Relaxed point defects in DyNaW2O8 (P2/c)

Each is one defect in a periodic cell, named by the atoms that it adds and removes. Nearby atoms may have rearranged, and its site needn't be the most stable one. Unless it was free, the lattice is the bulk crystal's, which may come from another functional.

Dy in place of one W atom (Dy9Na8O64W15, charge -3), loosely relaxed in r2SCAN:
96
Lattice="0 -11.2304 0 -0.4416 -5.6152 10.2639 -10.3449 -5.6152 0.2197" pbc="T T T"
O -1.37 -10.792 0.118
O -1.355 -5.161 0.105
O -3.499 -11.824 0.46
O -3.488 -6.173 0.497
O -9.349 -14.415 0.61
O -3.825 -9.163 0.732
O -3.814 -3.524 0.736
O -9.095 -9.011 0.766
Dy -7.743 -15.558 1.348
W -7.735 -10.192 1.293
Na -5.207 -12.939 1.416
Na -5.243 -7.339 1.354
Dy -10.385 -12.727 1.452
W -2.665 -10.21 1.492
Dy -10.276 -7.039 1.526
W -2.642 -4.561 1.509
O -6.685 -8.999 1.993
O -1.444 -9.003 2.106
O -1.359 -3.393 2.088
O -6.768 -11.574 2.294
O -6.785 -6.127 2.512
O -6.947 -13.97 2.613
O -9.061 -10.971 2.556
O -9.185 -16.567 2.736
O -1.473 -11.681 2.67
O -1.458 -6.037 2.7
O -3.61 -10.668 3.049
O -3.596 -4.991 3.056
O -9.338 -13.525 3.302
O -3.892 -13.336 3.282
O -9.11 -7.925 3.259
O -3.892 -7.665 3.268
W -7.77 -12.547 3.66
Na -5.38 -9.449 3.902
W -7.885 -6.66 3.861
Dy -10.477 -15.409 4.03
Na -5.387 -15.002 4.026
Dy -10.392 -9.888 4.02
W -2.737 -12.293 4.052
W -2.731 -6.647 4.071
O -1.478 -13.495 4.618
O -7.084 -10.717 4.741
O -1.516 -7.856 4.68
O -6.787 -7.726 4.704
O -7.062 -16.267 4.937
O -6.888 -13.25 4.985
O -9.221 -11.709 5.112
O -1.551 -5.178 5.243
O -9.192 -17.311 5.276
O -1.521 -10.842 5.258
O -3.674 -11.85 5.61
O -3.703 -6.199 5.617
O -9.303 -14.642 5.846
O -3.963 -9.18 5.795
O -9.301 -9.059 5.786
O -3.998 -14.768 5.863
W -8.02 -10.322 6.291
W -8.056 -15.838 6.451
Na -5.445 -7.443 6.506
Dy -10.605 -18.365 6.607
W -2.84 -15.82 6.625
Na -5.43 -13.02 6.606
Dy -10.496 -12.691 6.638
W -2.819 -10.206 6.61
O -6.871 -9.264 7.087
O -1.593 -14.613 7.206
O -1.579 -9.007 7.208
O -6.899 -14.842 7.273
O -7.256 -11.902 7.321
O -7.181 -17.49 7.498
O -9.383 -10.858 7.681
O -9.364 -16.477 7.77
O -1.681 -11.681 7.805
O -1.685 -6.073 7.798
O -3.806 -10.606 8.148
O -3.795 -16.235 8.186
O -9.386 -19.117 8.334
O -9.437 -13.474 8.431
O -4.178 -13.256 8.441
O -4.106 -7.68 8.399
W -8.171 -17.925 9.005
W -8.09 -12.171 9.003
Na -5.559 -9.417 9.002
Na -5.561 -15.053 9.106
Dy -10.669 -21.009 9.222
Dy -10.653 -15.318 9.214
W -2.992 -12.227 9.19
W -2.945 -6.648 9.189
O -7.025 -13.347 9.734
O -1.805 -13.468 9.752
O -7.225 -10.688 9.756
O -1.706 -7.839 9.806
O -7.098 -19.001 9.883
O -7.292 -16.267 9.975
O -9.483 -17.216 10.26
O -9.492 -11.599 10.271

Dy in place of one W atom (Dy9Na8O64W15, charge -2, atomic moments summing to 0.9 μB), loosely relaxed in r2SCAN:
96
Lattice="0 -11.2304 0 -0.4416 -5.6152 10.2639 -10.3449 -5.6152 0.2197" pbc="T T T"
O -1.343 -10.802 0.142
O -1.344 -5.17 0.117
O -3.479 -11.811 0.458
O -3.484 -6.181 0.504
O -9.349 -14.423 0.613
O -3.809 -9.161 0.73
O -9.061 -8.988 0.713
O -3.812 -3.533 0.731
Dy -0.052 -7.131 1.235
Dy -7.748 -15.597 1.277
W -7.802 -10.203 1.261
Na -5.135 -12.942 1.357
Na -5.248 -7.382 1.37
W -2.652 -10.204 1.5
Dy -10.295 -7.005 1.515
W -2.635 -4.563 1.506
O -6.679 -9.137 2.049
O -1.43 -8.994 2.112
O -1.355 -3.379 2.07
O -6.769 -11.715 2.331
O -6.966 -13.847 2.516
O -6.78 -6.121 2.501
O -9.057 -10.941 2.564
O -9.175 -16.543 2.723
O -1.466 -11.671 2.685
O -1.441 -6.023 2.71
O -3.603 -10.665 3.052
O -3.581 -4.986 3.059
O -9.112 -7.91 3.233
O -9.317 -13.517 3.333
O -3.897 -13.333 3.28
O -3.886 -7.662 3.27
W -7.844 -12.457 3.778
W -7.892 -6.648 3.85
Na -5.362 -9.445 3.939
Dy -10.478 -15.419 4.045
Na -5.344 -15.02 4.039
Dy -10.436 -9.84 4.021
W -2.743 -12.289 4.053
W -2.726 -6.645 4.072
O -1.478 -13.495 4.612
O -7.101 -10.719 4.748
O -1.509 -7.857 4.674
O -6.801 -7.715 4.701
O -7.072 -16.246 4.922
O -6.895 -13.311 4.95
O -9.234 -11.698 5.113
O -9.198 -17.303 5.266
O -1.524 -10.848 5.27
O -1.538 -5.178 5.255
O -3.679 -11.849 5.613
O -3.691 -6.194 5.62
O -3.976 -9.177 5.801
O -9.299 -9.044 5.782
O -3.996 -14.763 5.862
O -9.303 -14.638 5.86
W -8.036 -10.294 6.32
Dy -0.274 -12.73 6.39
W -8.054 -15.837 6.453
Na -5.441 -7.427 6.501
W -2.839 -15.812 6.628
Na -5.436 -13.032 6.603
Dy -10.531 -12.694 6.646
W -2.832 -10.205 6.61
O -6.874 -9.254 7.101
O -1.594 -14.597 7.199
O -1.59 -8.994 7.196
O -6.896 -14.844 7.277
O -7.276 -11.919 7.297
O -7.181 -17.497 7.498
O -9.383 -10.842 7.676
O -9.354 -16.477 7.782
O -1.669 -11.655 7.826
O -1.67 -6.054 7.811
O -3.784 -16.227 8.191
O -3.807 -10.606 8.153
O -9.396 -19.115 8.334
O -9.451 -13.467 8.426
O -4.176 -13.254 8.436
O -4.102 -7.674 8.398
W -8.166 -17.942 9.002
W -8.087 -12.199 8.989
Na -5.548 -9.418 8.998
Na -5.556 -15.067 9.113
Dy -10.69 -21 9.216
Dy -10.692 -15.332 9.183
W -2.995 -12.229 9.196
W -2.94 -6.644 9.187
O -7.042 -13.375 9.749
O -7.21 -10.71 9.719
O -1.804 -13.473 9.75
O -1.7 -7.841 9.797
O -7.107 -19.037 9.874
O -7.275 -16.317 10.008
O -9.476 -17.226 10.281
O -9.471 -11.591 10.266

W in place of one O atom (Dy8Na8O63W17, charge +2), loosely relaxed in r2SCAN:
96
Lattice="0 -11.2304 0 -0.4416 -5.6152 10.2639 -10.3449 -5.6152 0.2197" pbc="T T T"
O -1.333 -10.829 0.167
O -1.276 -5.229 0.162
O -8.866 -11.936 0.435
O -3.483 -11.814 0.455
O -3.43 -6.227 0.492
O -9.233 -14.619 0.683
O -3.811 -9.162 0.704
O -9.117 -9.047 0.653
O -3.727 -3.558 0.656
Dy -0.439 -7.156 1.226
W -7.853 -15.921 1.278
W -7.823 -10.172 1.301
Dy -0.082 -1.464 1.298
Na -5.226 -7.387 1.397
W -7.817 -13.38 1.536
Na -4.932 -13.054 1.458
W -2.697 -10.229 1.484
W -2.6 -4.564 1.502
O -6.514 -14.716 2.082
O -6.576 -9.244 2.061
O -1.453 -8.995 2.095
O -1.352 -3.351 2.072
O -6.928 -6.152 2.38
O -9.154 -16.435 2.639
O -1.431 -11.627 2.74
O -8.914 -10.676 2.775
O -1.396 -5.964 2.76
O -9.124 -13.441 3.022
O -3.632 -10.705 3.024
O -3.564 -5.013 3.032
O -3.82 -13.379 3.316
O -9.168 -7.834 3.264
O -3.878 -7.663 3.269
Dy -0.227 -9.78 3.827
W -7.813 -12.138 3.863
Na -5.312 -9.424 3.944
W -7.922 -6.641 3.889
Na -5.309 -15.111 3.984
W -2.725 -12.284 4.082
Dy -10.494 -9.755 4.103
W -2.755 -6.622 4.079
O -6.678 -13.264 4.528
O -1.48 -7.842 4.605
O -1.449 -13.476 4.653
O -6.792 -7.693 4.663
O -7.11 -16.218 4.891
O -7.035 -10.602 4.912
O -9.265 -11.617 5.167
O -9.234 -17.26 5.257
O -1.528 -10.817 5.288
O -1.552 -5.193 5.296
O -3.672 -11.828 5.627
O -3.701 -6.199 5.627
O -4.017 -14.756 5.846
O -9.306 -14.571 5.787
O -4.008 -9.159 5.797
O -9.296 -8.966 5.867
W -8.088 -15.771 6.4
Dy -0.304 -12.7 6.431
W -8.046 -10.178 6.446
Dy -0.281 -7.026 6.37
Na -5.48 -13.003 6.472
Na -5.413 -7.449 6.482
W -2.874 -15.79 6.628
W -2.867 -10.179 6.6
O -1.623 -8.937 7.15
O -6.932 -14.774 7.212
O -1.609 -14.576 7.183
O -6.944 -9.132 7.284
O -7.139 -17.497 7.429
O -7.223 -11.828 7.427
O -1.658 -11.588 7.849
O -9.369 -10.807 7.773
O -1.65 -6.005 7.848
O -9.303 -16.418 7.873
O -3.799 -16.224 8.195
O -3.813 -10.59 8.171
O -9.405 -19.021 8.446
O -9.437 -13.468 8.377
O -4.21 -13.247 8.361
O -4.124 -7.667 8.391
W -8.099 -17.83 8.909
Dy -0.493 -9.677 8.928
Dy -0.448 -15.398 8.951
W -8.176 -12.278 8.966
Na -5.581 -15.033 9.083
W -3.046 -12.23 9.132
Na -5.566 -9.435 9.098
W -2.968 -6.634 9.166
O -1.813 -13.507 9.649
O -7.041 -13.295 9.788
O -1.719 -7.856 9.756
O -7.392 -16.272 9.94
O -7.127 -18.885 10.04
O -7.362 -10.601 9.974
O -9.463 -11.671 10.358

W in place of one O atom (Dy8Na8O63W17, charge +4), loosely relaxed in r2SCAN:
96
Lattice="0 -11.2304 0 -0.4416 -5.6152 10.2639 -10.3449 -5.6152 0.2197" pbc="T T T"
O -1.289 -10.845 0.186
O -1.267 -5.223 0.184
O -3.454 -11.809 0.443
O -8.892 -12.022 0.512
O -3.394 -6.261 0.509
O -3.762 -3.589 0.648
O -9.009 -14.706 0.72
O -3.797 -9.17 0.689
O -9.147 -9.031 0.676
W -7.863 -4.919 1.221
W -7.81 -10.104 1.309
Dy -0.504 -7.157 1.291
Dy -0.167 -1.497 1.303
Na -4.882 -13.063 1.393
Na -5.184 -7.401 1.357
W -2.702 -10.243 1.482
W -2.618 -4.572 1.499
W -7.786 -13.14 1.607
O -6.765 -14.674 1.939
O -6.559 -9.175 2.045
O -1.44 -9.013 2.088
O -1.392 -3.334 2.078
O -6.912 -6.134 2.355
O -9.169 -16.5 2.625
O -1.447 -11.632 2.756
O -8.871 -10.584 2.833
O -1.402 -5.923 2.792
O -9.133 -13.333 3.026
O -3.643 -10.702 3.018
O -3.591 -5.024 3.026
O -3.86 -13.372 3.309
O -9.176 -7.845 3.265
O -3.886 -7.663 3.265
Dy -0.264 -9.794 3.828
W -7.849 -12.012 3.931
W -7.979 -6.656 3.924
Dy -0.214 -4.118 3.892
Na -5.331 -15.112 3.971
Na -5.296 -9.39 3.952
W -2.754 -12.29 4.083
W -2.779 -6.618 4.086
O -6.689 -13.219 4.403
O -1.489 -7.845 4.586
O -1.473 -13.484 4.652
O -6.82 -7.684 4.675
O -7.147 -16.197 4.84
O -7.03 -10.557 4.962
O -9.262 -11.628 5.229
O -9.23 -17.298 5.28
O -1.531 -10.83 5.298
O -1.549 -5.206 5.316
O -3.681 -11.828 5.632
O -3.705 -6.201 5.638
O -4.008 -14.757 5.826
O -9.316 -14.578 5.77
O -4.013 -9.162 5.808
O -9.31 -8.964 5.878
W -8.087 -15.759 6.378
Na -5.452 -13.022 6.436
Dy -0.346 -12.705 6.447
Dy -0.338 -7.056 6.372
W -8.07 -10.136 6.506
Na -5.396 -7.463 6.479
W -2.873 -15.782 6.626
W -2.875 -10.185 6.606
O -1.627 -8.937 7.146
O -6.923 -14.762 7.171
O -1.599 -14.571 7.192
O -7.096 -17.506 7.393
O -7.2 -11.873 7.372
O -6.972 -9.104 7.354
O -9.275 -16.415 7.876
O -1.641 -11.576 7.868
O -9.308 -10.783 7.861
O -1.618 -5.983 7.867
O -3.787 -16.226 8.19
O -3.806 -10.608 8.183
O -9.377 -19.003 8.444
O -9.434 -13.48 8.354
O -4.175 -13.267 8.359
O -4.11 -7.666 8.382
W -8.065 -17.81 8.854
W -8.114 -12.347 8.891
Dy -0.509 -9.681 8.926
Dy -0.463 -15.362 8.968
Na -5.56 -15.065 9.051
W -3.026 -12.241 9.135
Na -5.543 -9.445 9.084
W -2.954 -6.633 9.147
O -1.761 -13.504 9.656
O -7.023 -13.388 9.734
O -1.718 -7.869 9.739
O -7.497 -16.222 9.909
O -7.259 -10.756 9.99
O -7.1 -18.778 10.063
O -9.4 -11.732 10.399

W in place of one O atom (Dy8Na8O63W17, charge +6), loosely relaxed in r2SCAN:
96
Lattice="0 -11.2304 0 -0.4416 -5.6152 10.2639 -10.3449 -5.6152 0.2197" pbc="T T T"
O -1.325 -10.846 0.202
O -1.24 -5.197 0.186
O -3.491 -11.82 0.448
O -8.85 -11.923 0.541
O -3.322 -6.291 0.53
O -9.16 -8.85 0.647
O -3.772 -3.615 0.616
O -3.839 -9.18 0.68
O -9.075 -14.699 0.816
W -7.9 -9.946 1.244
Na -5.132 -7.409 1.324
Dy -0.544 -7.145 1.303
W -7.768 -5.04 1.317
Dy -0.225 -1.445 1.296
W -7.876 -13.332 1.372
Na -4.859 -13.125 1.425
W -2.747 -10.242 1.482
W -2.618 -4.563 1.488
O -6.744 -14.732 1.945
O -6.606 -9.104 2.01
O -1.492 -8.998 2.08
O -1.404 -3.31 2.064
O -6.88 -6.253 2.36
O -9.113 -16.499 2.695
O -1.459 -11.605 2.773
O -8.746 -10.586 2.807
O -1.391 -5.891 2.802
O -9.11 -13.311 2.938
O -3.681 -10.726 3.017
O -3.596 -5.019 3.011
O -3.866 -13.389 3.328
O -9.208 -7.852 3.268
O -3.9 -7.649 3.262
Dy -0.327 -9.773 3.812
Na -5.3 -9.371 3.922
Dy -0.24 -4.121 3.861
Na -5.299 -15.112 4.011
W -7.865 -12.074 3.975
W -8.016 -6.712 3.995
W -2.758 -12.299 4.084
W -2.794 -6.601 4.075
O -6.746 -13.287 4.473
O -1.468 -13.501 4.638
O -1.505 -7.844 4.558
O -6.842 -7.747 4.704
O -7.145 -16.208 4.8
O -7.027 -10.626 4.937
O -9.288 -11.792 5.154
O -1.517 -10.854 5.302
O -1.535 -5.21 5.324
O -9.163 -17.386 5.402
O -3.672 -11.846 5.638
O -3.702 -6.192 5.637
O -9.324 -14.609 5.744
O -3.992 -14.745 5.843
O -4.024 -9.188 5.785
O -9.301 -9.05 5.848
W -8.055 -15.736 6.336
Dy -0.395 -12.76 6.45
Dy -0.408 -7.072 6.375
Na -5.432 -13.012 6.467
W -8.027 -10.151 6.52
Na -5.363 -7.469 6.46
W -2.869 -15.788 6.632
W -2.882 -10.199 6.585
O -6.911 -14.731 7.138
O -1.64 -8.927 7.115
O -1.584 -14.587 7.21
O -6.972 -9.077 7.349
O -7.028 -17.47 7.396
O -7.2 -11.862 7.375
O -9.202 -16.348 7.943
O -1.596 -11.555 7.869
O -9.284 -10.752 7.868
O -1.628 -5.977 7.887
O -3.804 -16.235 8.185
O -3.777 -10.62 8.175
O -9.455 -13.453 8.345
O -4.135 -13.269 8.368
O -4.134 -7.681 8.376
O -9.275 -18.955 8.454
W -8.064 -17.68 8.807
W -8.148 -12.326 8.89
Dy -0.574 -9.638 8.905
Dy -0.493 -15.406 8.993
Na -5.547 -15.023 9.028
W -2.983 -12.241 9.131
Na -5.513 -9.48 9.05
W -3.001 -6.63 9.147
O -1.701 -13.492 9.633
O -7.052 -13.362 9.734
O -1.747 -7.858 9.737
O -7.473 -16.15 9.947
O -7.243 -10.751 10.032
O -7.084 -18.652 10.181
O -9.403 -11.681 10.424

W in place of one O atom (Dy8Na8O63W17, charge +8), loosely relaxed in r2SCAN:
96
Lattice="0 -11.2304 0 -0.4416 -5.6152 10.2639 -10.3449 -5.6152 0.2197" pbc="T T T"
O -1.355 -10.835 0.212
O -1.3 -5.205 0.206
O -8.941 -11.991 0.349
O -3.498 -11.82 0.435
O -3.378 -6.267 0.547
W -7.397 -9.214 0.588
O -3.922 -9.186 0.706
O -9.164 -9.024 0.719
O -3.838 -3.587 0.665
O -9.016 -14.598 0.785
W -7.852 -13.138 1.286
Dy -0.587 -7.154 1.305
Dy -0.254 -1.428 1.315
W -7.799 -4.945 1.358
Na -4.91 -13.037 1.459
W -2.793 -10.244 1.479
Na -5.069 -7.28 1.497
W -2.669 -4.547 1.493
O -6.828 -14.689 1.962
O -6.665 -9.193 2.143
O -1.518 -9.011 2.073
O -1.466 -3.273 2.059
O -6.872 -11.976 2.417
O -6.95 -6.235 2.375
O -9.18 -16.49 2.654
O -1.519 -11.621 2.782
O -1.363 -5.844 2.811
O -9.036 -13.043 2.908
O -3.724 -10.735 3.02
O -3.602 -5.045 3.031
O -9.236 -7.897 3.273
O -3.861 -7.689 3.301
O -3.986 -13.388 3.392
Dy -0.391 -9.826 3.841
Na -5.297 -9.379 3.941
Dy -0.398 -4.008 3.889
Na -5.312 -15.176 4.019
W -8.064 -6.717 3.987
W -2.873 -12.272 4.09
W -2.768 -6.605 4.075
W -7.758 -12.171 4.153
O -1.455 -7.841 4.534
O -1.565 -13.493 4.648
O -6.906 -7.739 4.735
O -7.184 -16.208 4.803
O -6.894 -13.463 4.842
O -6.97 -10.63 4.918
O -9.198 -11.692 5.21
O -9.255 -17.342 5.349
O -1.594 -10.863 5.324
O -1.501 -5.229 5.343
O -3.66 -6.215 5.642
O -3.758 -11.809 5.653
O -9.37 -14.593 5.756
O -4.05 -9.147 5.811
O -9.296 -9.007 5.826
O -4.009 -14.785 5.865
W -8.094 -15.735 6.323
Dy -0.496 -12.71 6.43
Dy -0.434 -7.116 6.36
Na -5.401 -13.066 6.54
W -8.027 -10.08 6.467
Na -5.36 -7.416 6.458
W -2.852 -15.805 6.634
W -2.934 -10.173 6.617
O -1.651 -8.933 7.139
O -6.99 -14.768 7.231
O -1.585 -14.584 7.198
O -7.137 -17.507 7.288
O -6.962 -9.041 7.312
O -7.183 -11.82 7.41
O -1.657 -11.551 7.896
O -9.227 -10.697 7.908
O -1.583 -5.99 7.899
O -9.265 -16.354 7.952
O -3.761 -16.263 8.185
O -3.834 -10.604 8.202
O -9.337 -19.027 8.33
O -9.377 -13.392 8.404
O -4.2 -13.259 8.399
O -4.11 -7.69 8.372
W -8.161 -17.748 8.697
Na -5.411 -15.081 8.899
W -8.209 -12.125 8.863
Dy -0.551 -15.362 9.026
Dy -0.636 -9.688 8.961
Na -5.538 -9.417 9.08
W -3.05 -12.225 9.151
W -2.981 -6.646 9.154
O -1.771 -13.489 9.645
O -7.311 -16.229 9.837
O -1.725 -7.866 9.756
O -7.165 -18.769 10.031
O -7.145 -13.367 9.951
O -7.226 -10.789 10.072
O -9.46 -11.567 10.378

W in place of one O atom (Dy8Na8O63W17, charge -2), loosely relaxed in r2SCAN:
96
Lattice="0 -11.2304 0 -0.4416 -5.6152 10.2639 -10.3449 -5.6152 0.2197" pbc="T T T"
O -1.316 -10.801 0.124
O -1.387 -5.199 0.178
O -9.122 -11.802 0.298
O -3.427 -11.854 0.494
O -3.526 -6.217 0.507
O -9.23 -14.622 0.572
O -3.752 -9.196 0.701
O -3.786 -3.534 0.698
O -9.14 -9.039 0.775
W -7.82 -15.827 1.233
W -7.841 -13.265 1.229
Dy -0.368 -7.085 1.324
Na -5.249 -7.477 1.414
Na -5.009 -12.992 1.481
W -7.755 -10.402 1.509
W -2.61 -10.234 1.49
Dy -10.27 -7.192 1.508
W -2.677 -4.567 1.538
O -6.473 -9.341 2.044
O -6.56 -14.678 2.073
O -1.402 -8.999 2.125
O -1.428 -3.37 2.128
O -6.879 -6.133 2.337
O -9.107 -16.441 2.598
O -1.38 -11.653 2.712
O -9.255 -10.777 2.727
O -1.506 -5.981 2.794
O -9.129 -13.52 2.976
O -3.572 -10.686 3.036
O -3.654 -5.035 3.071
O -3.771 -13.352 3.307
O -9.103 -7.858 3.311
O -3.898 -7.704 3.297
W -7.897 -12.087 3.689
W -7.857 -6.61 3.848
Na -5.36 -14.991 3.937
Dy -0.182 -4.14 3.926
Na -5.308 -9.469 3.985
Dy -10.421 -15.374 4.055
W -2.678 -12.253 4.08
W -2.797 -6.646 4.122
O -6.554 -13.026 4.333
O -6.714 -7.646 4.643
O -1.42 -13.446 4.679
O -1.5 -7.836 4.659
O -7.066 -16.199 4.849
O -7.146 -10.495 4.845
O -9.209 -17.23 5.181
O -9.288 -11.618 5.192
O -1.5 -10.775 5.282
O -1.616 -5.189 5.304
O -3.642 -11.818 5.622
O -3.753 -6.224 5.668
O -4.069 -14.783 5.849
O -9.281 -14.615 5.846
O -3.956 -9.156 5.855
O -9.342 -8.951 5.899
W -7.985 -15.843 6.435
Na -5.492 -12.974 6.414
W -8.071 -10.191 6.408
W -2.915 -15.801 6.649
Dy -10.556 -12.706 6.623
Na -5.483 -7.445 6.574
Dy -10.569 -18.268 6.671
W -2.801 -10.181 6.657
O -6.871 -14.732 7.171
O -1.671 -14.571 7.19
O -6.92 -9.174 7.23
O -1.565 -8.986 7.26
O -7.203 -17.42 7.381
O -7.227 -11.829 7.393
O -9.383 -16.45 7.78
O -1.71 -11.661 7.842
O -9.393 -10.857 7.757
O -1.662 -6.033 7.83
O -3.811 -16.238 8.226
O -3.823 -10.593 8.191
O -9.482 -19.063 8.436
O -9.39 -13.496 8.406
O -4.225 -13.258 8.381
O -4.077 -7.678 8.404
Dy -0.419 -15.366 8.892
W -8.221 -17.77 9.036
W -8.136 -12.271 8.973
Na -5.635 -15.094 9.116
Na -5.592 -9.371 9.105
W -3.068 -12.238 9.175
W -2.918 -6.66 9.2
Dy -10.643 -15.366 9.327
O -1.843 -13.483 9.739
O -6.972 -13.286 9.756
O -1.68 -7.873 9.787
O -6.973 -18.933 9.902
O -7.485 -16.237 9.881
O -7.324 -10.621 9.931
O -9.443 -11.673 10.325

W in place of one O atom (Dy8Na8O63W17, charge +3, atomic moments summing to 0.7 μB), loosely relaxed in r2SCAN:
96
Lattice="0 -11.2304 0 -0.4416 -5.6152 10.2639 -10.3449 -5.6152 0.2197" pbc="T T T"
O -1.342 -10.826 0.177
O -1.243 -5.229 0.162
O -3.498 -11.798 0.448
O -8.816 -11.917 0.497
O -3.399 -6.236 0.498
O -9.138 -8.944 0.635
O -3.705 -3.574 0.631
O -9.218 -14.608 0.691
O -3.82 -9.15 0.706
W -7.897 -10.09 1.237
Dy -0.42 -7.162 1.234
W -7.852 -15.961 1.296
Dy -0.123 -1.431 1.297
Na -4.872 -13.107 1.445
Na -5.22 -7.374 1.385
W -7.778 -13.438 1.52
W -2.714 -10.219 1.489
W -2.58 -4.569 1.492
O -6.595 -9.253 2.015
O -6.483 -14.753 2.076
O -1.459 -8.991 2.094
O -1.339 -3.345 2.061
O -6.943 -6.177 2.384
O -9.164 -16.441 2.648
O -1.447 -11.616 2.751
O -8.834 -10.685 2.766
O -1.371 -5.955 2.761
O -9.091 -13.446 3.009
O -3.653 -10.709 3.023
O -3.544 -5.007 3.024
O -3.833 -13.386 3.328
O -9.185 -7.842 3.257
O -3.876 -7.651 3.26
Dy -0.249 -9.782 3.832
W -7.809 -12.152 3.927
Na -5.318 -9.39 3.922
W -7.943 -6.659 3.9
Na -5.297 -15.14 4.003
W -2.734 -12.287 4.085
Dy -10.501 -9.754 4.085
W -2.749 -6.615 4.07
O -1.453 -13.483 4.645
O -6.7 -13.307 4.568
O -1.48 -7.844 4.594
O -6.816 -7.715 4.671
O -7.118 -16.229 4.888
O -7.025 -10.628 4.923
O -9.267 -11.675 5.154
O -9.236 -17.279 5.274
O -1.537 -10.828 5.292
O -1.536 -5.193 5.295
O -3.681 -11.832 5.631
O -3.69 -6.194 5.62
O -4.007 -14.75 5.846
O -9.314 -14.581 5.791
O -4.029 -9.165 5.788
O -9.294 -8.992 5.855
W -8.09 -15.772 6.395
Dy -0.322 -12.709 6.431
Dy -0.313 -7.035 6.372
Na -5.469 -13.009 6.494
W -8.042 -10.176 6.468
Na -5.403 -7.444 6.471
W -2.867 -15.787 6.624
W -2.89 -10.186 6.59
O -1.642 -8.929 7.127
O -6.936 -14.779 7.209
O -1.599 -14.575 7.184
O -6.96 -9.118 7.306
O -7.121 -17.506 7.436
O -7.223 -11.828 7.43
O -1.648 -11.578 7.849
O -9.363 -10.794 7.778
O -9.291 -16.42 7.897
O -1.65 -5.996 7.855
O -3.801 -16.219 8.187
O -3.808 -10.595 8.172
O -9.451 -13.459 8.373
O -4.192 -13.251 8.367
O -4.137 -7.663 8.388
O -9.382 -19.005 8.462
W -8.094 -17.806 8.901
Dy -0.539 -9.656 8.892
Dy -0.463 -15.401 8.962
W -8.185 -12.277 8.963
Na -5.574 -15.02 9.076
W -3.027 -12.236 9.133
Na -5.558 -9.45 9.095
W -2.987 -6.624 9.161
O -1.786 -13.507 9.647
O -1.734 -7.847 9.75
O -7.057 -13.297 9.788
O -7.435 -16.214 9.907
O -7.363 -10.608 9.985
O -7.111 -18.842 10.088
O -9.469 -11.656 10.364

W in place of one O atom (Dy8Na8O63W17, charge +1, atomic moments summing to 0.9 μB), loosely relaxed in r2SCAN:
96
Lattice="0 -11.2304 0 -0.4416 -5.6152 10.2639 -10.3449 -5.6152 0.2197" pbc="T T T"
O -1.332 -10.828 0.165
O -1.301 -5.23 0.166
O -8.976 -11.848 0.369
O -3.475 -11.828 0.469
O -3.444 -6.232 0.5
O -9.244 -14.612 0.629
O -3.806 -9.171 0.712
O -9.12 -9.02 0.672
O -3.735 -3.563 0.662
Dy -0.419 -7.165 1.245
W -7.85 -15.853 1.272
W -7.812 -10.149 1.32
Dy -0.061 -1.46 1.291
W -7.852 -13.327 1.385
Na -5.227 -7.384 1.409
Na -4.951 -13.075 1.46
W -2.686 -10.233 1.493
W -2.606 -4.568 1.51
O -6.562 -14.702 2.125
O -6.571 -9.22 2.092
O -1.445 -9.005 2.11
O -1.359 -3.355 2.08
O -6.921 -6.128 2.366
O -9.148 -16.417 2.62
O -1.424 -11.633 2.738
O -8.939 -10.652 2.775
O -1.402 -5.969 2.768
O -9.124 -13.468 3.004
O -3.624 -10.701 3.033
O -3.571 -5.02 3.042
O -3.805 -13.372 3.313
O -9.16 -7.824 3.257
O -3.87 -7.67 3.275
W -7.83 -12.156 3.792
Dy -0.179 -9.774 3.847
W -7.907 -6.628 3.871
Na -5.321 -15.091 3.972
Na -5.308 -9.426 3.97
W -2.712 -12.277 4.087
Dy -10.494 -9.754 4.11
W -2.751 -6.627 4.092
O -6.647 -13.222 4.478
O -1.474 -7.844 4.619
O -1.441 -13.471 4.663
O -6.783 -7.685 4.651
O -7.083 -16.23 4.896
O -7.05 -10.598 4.889
O -9.265 -11.64 5.148
O -9.233 -17.248 5.223
O -1.526 -10.807 5.288
O -1.556 -5.196 5.299
O -3.668 -11.823 5.629
O -3.705 -6.209 5.636
O -4.022 -14.767 5.844
O -9.291 -14.599 5.825
O -3.999 -9.15 5.819
O -9.296 -8.972 5.862
W -8.04 -15.803 6.427
Dy -0.276 -12.686 6.429
W -8.04 -10.201 6.419
Na -5.483 -12.999 6.456
Na -5.454 -7.428 6.519
W -2.877 -15.797 6.632
Dy -10.595 -12.66 6.6
W -2.857 -10.18 6.615
O -6.901 -14.765 7.214
O -1.618 -14.577 7.18
O -1.61 -8.95 7.177
O -6.928 -9.16 7.251
O -7.189 -17.464 7.437
O -7.223 -11.836 7.429
O -9.378 -10.833 7.75
O -9.336 -16.428 7.85
O -1.654 -6.019 7.844
O -1.664 -11.607 7.852
O -3.798 -16.226 8.204
O -3.812 -10.592 8.18
O -9.429 -19.059 8.444
O -9.428 -13.478 8.396
O -4.217 -13.248 8.364
O -4.114 -7.671 8.392
Dy -0.444 -15.414 8.927
W -8.179 -17.833 8.966
W -8.171 -12.274 8.978
Dy -0.462 -9.705 8.954
Na -5.589 -15.045 9.094
W -3.049 -12.239 9.143
Na -5.584 -9.411 9.098
W -2.962 -6.642 9.175
O -1.825 -13.515 9.666
O -7.037 -13.298 9.798
O -1.716 -7.862 9.764
O -7.051 -18.929 9.993
O -7.388 -16.272 9.982
O -7.353 -10.61 9.979
O -9.472 -11.658 10.341
